Relaxed surfaces of Ti6N5 (C2/m)

Miller indices refer to the conventional cell with roughly a = 5.2 Å, b = 9.0 Å, c = 5.2 Å, beta = 109.7°. A slab's termination, or an adsorbate's site, needn't be the most stable one. Unless it was free, the lattice is the bulk crystal's, which may come from another functional.

A (131) slab (20 N and 24 Ti atoms), relaxed in RPBE:
44
Lattice="6.7537 0 0 2.7082 8.1174 0 0 0 21.278" pbc="T T F"
N 5.399 2.734 7.337
N 6.731 6.757 7.35
N 2.727 8.088 7.344
N 2.719 1.35 7.395
N 1.398 4.078 7.368
Ti 4.766 0.687 7.496
Ti 6.201 4.679 7.521
Ti 8.665 6.198 7.549
Ti 7.363 2 7.556
Ti 3.355 3.234 7.557
Ti 4.824 7.573 7.566
Ti 1.387 4.069 9.492
Ti 2.655 1.389 9.628
N 7.429 2.039 9.58
Ti 5.43 2.784 9.59
N 3.382 3.38 9.562
N 6.092 4.727 9.556
N 8.779 6.09 9.566
Ti 6.735 6.682 9.602
N 4.733 7.445 9.564
Ti 2.748 8.092 9.572
Ti 4.03 5.399 9.663
Ti 4.758 7.455 11.615
N 6.743 0.009 11.722
N 2.698 1.356 11.716
Ti 0.651 1.952 11.688
N 5.405 2.697 11.698
Ti 3.426 3.347 11.65
Ti 6.041 4.762 11.706
N 4.056 5.409 11.714
Ti 8.807 6.172 11.676
N 6.763 6.763 11.712
Ti 4.693 0.667 11.786
Ti 2.725 1.502 13.721
Ti 5.471 2.737 13.722
Ti 3.965 5.281 13.712
Ti 6.878 6.656 13.729
Ti 6.633 0.058 13.757
Ti 8.069 4.05 13.782
N 4.683 0.658 13.91
N 0.681 2.003 13.941
N 3.362 3.386 13.883
N 6.061 4.766 13.934
N 2.058 6.097 13.928

A (131) slab with CO added as an adsorbate (1 C, 20 N, 1 O and 24 Ti atoms), relaxed in RPBE with the first 22 atoms held:
46
Lattice="6.7537 0 0 2.7082 8.1174 0 0 0 21.278" pbc="T T F"
N 2.719 1.35 6.145
N 5.399 2.734 6.087
N 1.398 4.078 6.118
N 6.731 6.757 6.1
N 2.727 8.088 6.094
Ti 4.766 0.687 6.246
Ti 7.363 2 6.306
Ti 3.355 3.234 6.307
Ti 6.201 4.679 6.271
Ti 8.665 6.198 6.299
Ti 4.824 7.573 6.316
Ti 1.387 4.069 8.242
N 7.429 2.039 8.33
Ti 5.43 2.784 8.34
N 3.382 3.38 8.312
N 6.092 4.727 8.306
N 8.779 6.09 8.316
N 4.733 7.445 8.314
Ti 2.748 8.092 8.322
Ti 2.655 1.389 8.378
Ti 4.03 5.399 8.413
Ti 6.735 6.682 8.352
Ti 7.39 1.948 10.426
N 5.407 2.697 10.445
Ti 3.439 3.339 10.408
Ti 6.037 4.758 10.432
Ti 8.797 6.17 10.425
N 6.737 -0.001 10.488
Ti 4.706 0.675 10.536
N 2.698 1.361 10.488
N 4.051 5.41 10.454
N 6.763 6.771 10.452
Ti 4.746 7.467 10.468
Ti 2.676 1.413 12.533
Ti 5.449 2.729 12.451
Ti 8.103 4.059 12.499
Ti 4.021 5.323 12.453
Ti 6.808 6.659 12.462
Ti 6.729 0.014 12.567
N 4.744 0.654 12.632
N 7.4 2.103 12.556
N 3.356 3.349 12.648
N 6.097 4.696 12.612
N 2.038 6.057 12.663
C 4.78 7.338 12.828
O 1.658 0.074 13.844

A (131) slab with CO added as an adsorbate (1 C, 20 N, 1 O and 24 Ti atoms), relaxed in RPBE with the first 22 atoms held:
46
Lattice="6.7537 0 0 2.7082 8.1174 0 0 0 21.278" pbc="T T F"
N 2.719 1.35 6.145
N 5.399 2.734 6.087
N 1.398 4.078 6.118
N 6.731 6.757 6.1
N 2.727 8.088 6.094
Ti 4.766 0.687 6.246
Ti 7.363 2 6.306
Ti 3.355 3.234 6.307
Ti 6.201 4.679 6.271
Ti 8.665 6.198 6.299
Ti 4.824 7.573 6.316
Ti 1.387 4.069 8.242
N 7.429 2.039 8.33
Ti 5.43 2.784 8.34
N 3.382 3.38 8.312
N 6.092 4.727 8.306
N 8.779 6.09 8.316
N 4.733 7.445 8.314
Ti 2.748 8.092 8.322
Ti 2.655 1.389 8.378
Ti 4.03 5.399 8.413
Ti 6.735 6.682 8.352
Ti 7.397 1.95 10.416
N 5.411 2.699 10.443
Ti 3.438 3.346 10.41
Ti 6.028 4.762 10.438
Ti 8.803 6.172 10.42
N 6.74 0.003 10.459
Ti 4.705 0.671 10.538
N 2.7 1.353 10.46
N 4.045 5.406 10.475
N 6.77 6.766 10.473
Ti 4.76 7.437 10.475
Ti 5.453 2.741 12.446
Ti 6.684 0.054 12.488
Ti 2.688 1.451 12.46
Ti 1.36 4.061 12.505
Ti 4.025 5.377 12.527
Ti 6.775 6.682 12.533
N 7.419 2.07 12.602
N 3.371 3.418 12.648
N 6.137 4.671 12.556
N 8.757 6.094 12.644
N 4.701 0.696 12.654
C 4.677 7.527 12.815
O 5.096 6.683 13.834
